Relaxed crystal structures

LaAg7Zn5 (Imm2), relaxed in r2SCAN:
{"group": "Imm2", "cell": {"a": 5.162, "b": 9.366, "c": 9.387}, "sites": [["La", "2a", 0, 0, 0], ["Ag", "2a", 0, 0, 0.3473], ["Ag", "2a", 0, 0, 0.6474], ["Ag", "2b", 0, 0.5, 0.28], ["Ag", "4d", 0, 0.2854, 0.5058], ["Ag", "4d", 0, 0.3514, 0.0015], ["Zn", "2b", 0, 0.5, 0.7295], ["Zn", "8e", 0.2502, 0.2527, 0.7539]]}

IrPtZnAl (F-43m), relaxed in r2SCAN:
{"group": "F-43m", "cell": {"a": 6.041}, "sites": [["Zn", "4a", 0, 0, 0], ["Al", "4b", 0.5, 0.5, 0.5], ["Ir", "4c", 0.25, 0.25, 0.25], ["Pt", "4d", 0.75, 0.75, 0.75]]}

IrPtZn2 (Fm-3m), relaxed in r2SCAN:
{"group": "Fm-3m", "cell": {"a": 6.036}, "sites": [["Ir", "4a", 0, 0, 0], ["Pt", "4b", 0.5, 0.5, 0.5], ["Zn", "8c", 0.25, 0.25, 0.25]]}

Ir3ZnGa2 (P-3m1), relaxed in r2SCAN:
{"group": "P-3m1", "cell": {"a": 4.258, "c": 5.225}, "sites": [["Zn", "1a", 0, 0, 0], ["Ga", "2d", "1/3", "2/3", 0.3228], ["Ir", "1b", 0, 0, 0.5], ["Ir", "2d", "1/3", "2/3", 0.825]]}

Ir3ZnGa2 (P-3m1), relaxed in revTPSS:
{"group": "P-3m1", "cell": {"a": 4.243, "c": 5.207}, "sites": [["Zn", "1a", 0, 0, 0], ["Ga", "2d", "1/3", "2/3", 0.3241], ["Ir", "1b", 0, 0, 0.5], ["Ir", "2d", "1/3", "2/3", 0.826]]}

Ir4Zn2GaSi (R-3m), relaxed in r2SCAN:
{"group": "R-3m", "cell": {"a": 4.228, "c": 20.658}, "sites": [["Ga", "3a", 0, 0, 0], ["Si", "3b", 0, 0, 0.5], ["Zn", "6c", 0, 0, 0.2526], ["Ir", "6c", 0, 0, 0.1282], ["Ir", "6c", 0, 0, 0.3789]]}

Ir8Zn4GaSi3 (Pm-3m), relaxed in r2SCAN:
{"group": "Pm-3m", "cell": {"a": 5.954}, "sites": [["Ga", "1a", 0, 0, 0], ["Si", "3c", 0, 0.5, 0.5], ["Zn", "1b", 0.5, 0.5, 0.5], ["Zn", "3d", 0.5, 0, 0], ["Ir", "8g", 0.2535, 0.2535, 0.2535]]}

Ir8Zn4GaSi3 (P4/mmm), relaxed in r2SCAN:
{"group": "P4/mmm", "cell": {"a": 5.911, "c": 6.087}, "sites": [["Ga", "1a", 0, 0, 0], ["Si", "1c", 0.5, 0.5, 0], ["Si", "2f", 0, 0.5, 0], ["Zn", "1b", 0, 0, 0.5], ["Zn", "1d", 0.5, 0.5, 0.5], ["Zn", "2e", 0, 0.5, 0.5], ["Ir", "8r", 0.2539, 0.2539, 0.233]]}

Ir8Zn4GaSi3 (P4/mmm), relaxed in r2SCAN:
{"group": "P4/mmm", "cell": {"a": 2.922, "c": 25.03}, "sites": [["Ga", "1a", 0, 0, 0], ["Si", "1b", 0, 0, 0.5], ["Si", "2g", 0, 0, 0.2475], ["Zn", "2g", 0, 0, 0.1234], ["Zn", "2g", 0, 0, 0.3737], ["Ir", "2h", 0.5, 0.5, 0.0609], ["Ir", "2h", 0.5, 0.5, 0.1909], ["Ir", "2h", 0.5, 0.5, 0.3034], ["Ir", "2h", 0.5, 0.5, 0.4434]]}

Ir8Zn4GaSi3 (I4/mmm), relaxed in r2SCAN:
{"group": "I4/mmm", "cell": {"a": 5.958, "c": 11.895}, "sites": [["Ga", "2a", 0, 0, 0], ["Si", "2b", 0, 0, 0.5], ["Si", "4d", 0, 0.5, 0.25], ["Zn", "4c", 0, 0.5, 0], ["Zn", "4e", 0, 0, 0.2442], ["Ir", "16m", 0.2554, 0.2554, 0.1269]]}

Ir8Zn4GaSi3 (P1), relaxed in r2SCAN:
{"group": "P1", "cell": {"a": 7.318, "b": 7.317, "c": 8.434, "alpha": 90.1, "beta": 90.08, "gamma": 109.72}, "sites": [["Ir", "1a", 0, 0, 0], ["Ir", "1a", 0.0003, 0.5272, 0.7496], ["Ir", "1a", 0.0053, 0.0011, 0.5034], ["Ir", "1a", 0.0061, 0.5318, 0.2528], ["Ir", "1a", 0.2284, 0.2442, 0.7447], ["Ir", "1a", 0.2365, 0.7641, 0.9992], ["Ir", "1a", 0.2363, 0.7694, 0.5066], ["Ir", "1a", 0.2475, 0.2479, 0.2618], ["Ir", "1a", 0.4782, 0.0002, 0.263], ["Ir", "1a", 0.4902, 0.0078, 0.7442], ["Ir", "1a", 0.5065, 0.508, 0.5028], ["Ir", "1a", 0.5148, 0.5304, 0.0022], ["Ir", "1a", 0.7505, 0.2638, 0.5141], ["Ir", "1a", 0.7661, 0.7612, 0.2541], ["Ir", "1a", 0.7684, 0.7781, 0.7504], ["Ir", "1a", 0.77, 0.2714, 0.9875], ["Zn", "1a", 0.1238, 0.3887, 0.4977], ["Zn", "1a", 0.1387, 0.3846, 0.0078], ["Zn", "1a", 0.3891, 0.1514, 0.0022], ["Zn", "1a", 0.6139, 0.3868, 0.7576], ["Zn", "1a", 0.6217, 0.9006, 0.009], ["Zn", "1a", 0.6252, 0.8851, 0.4981], ["Zn", "1a", 0.6268, 0.3755, 0.2452], ["Zn", "1a", 0.8662, 0.1432, 0.2523], ["Ga", "1a", 0.3788, 0.6313, 0.7513], ["Ga", "1a", 0.3798, 0.6299, 0.2537], ["Si", "1a", 0.1243, 0.8925, 0.247], ["Si", "1a", 0.1293, 0.8892, 0.7567], ["Si", "1a", 0.3822, 0.1444, 0.5038], ["Si", "1a", 0.8679, 0.6297, 0.5018], ["Si", "1a", 0.8694, 0.1403, 0.7498], ["Si", "1a", 0.8708, 0.632, 0.0022]]}
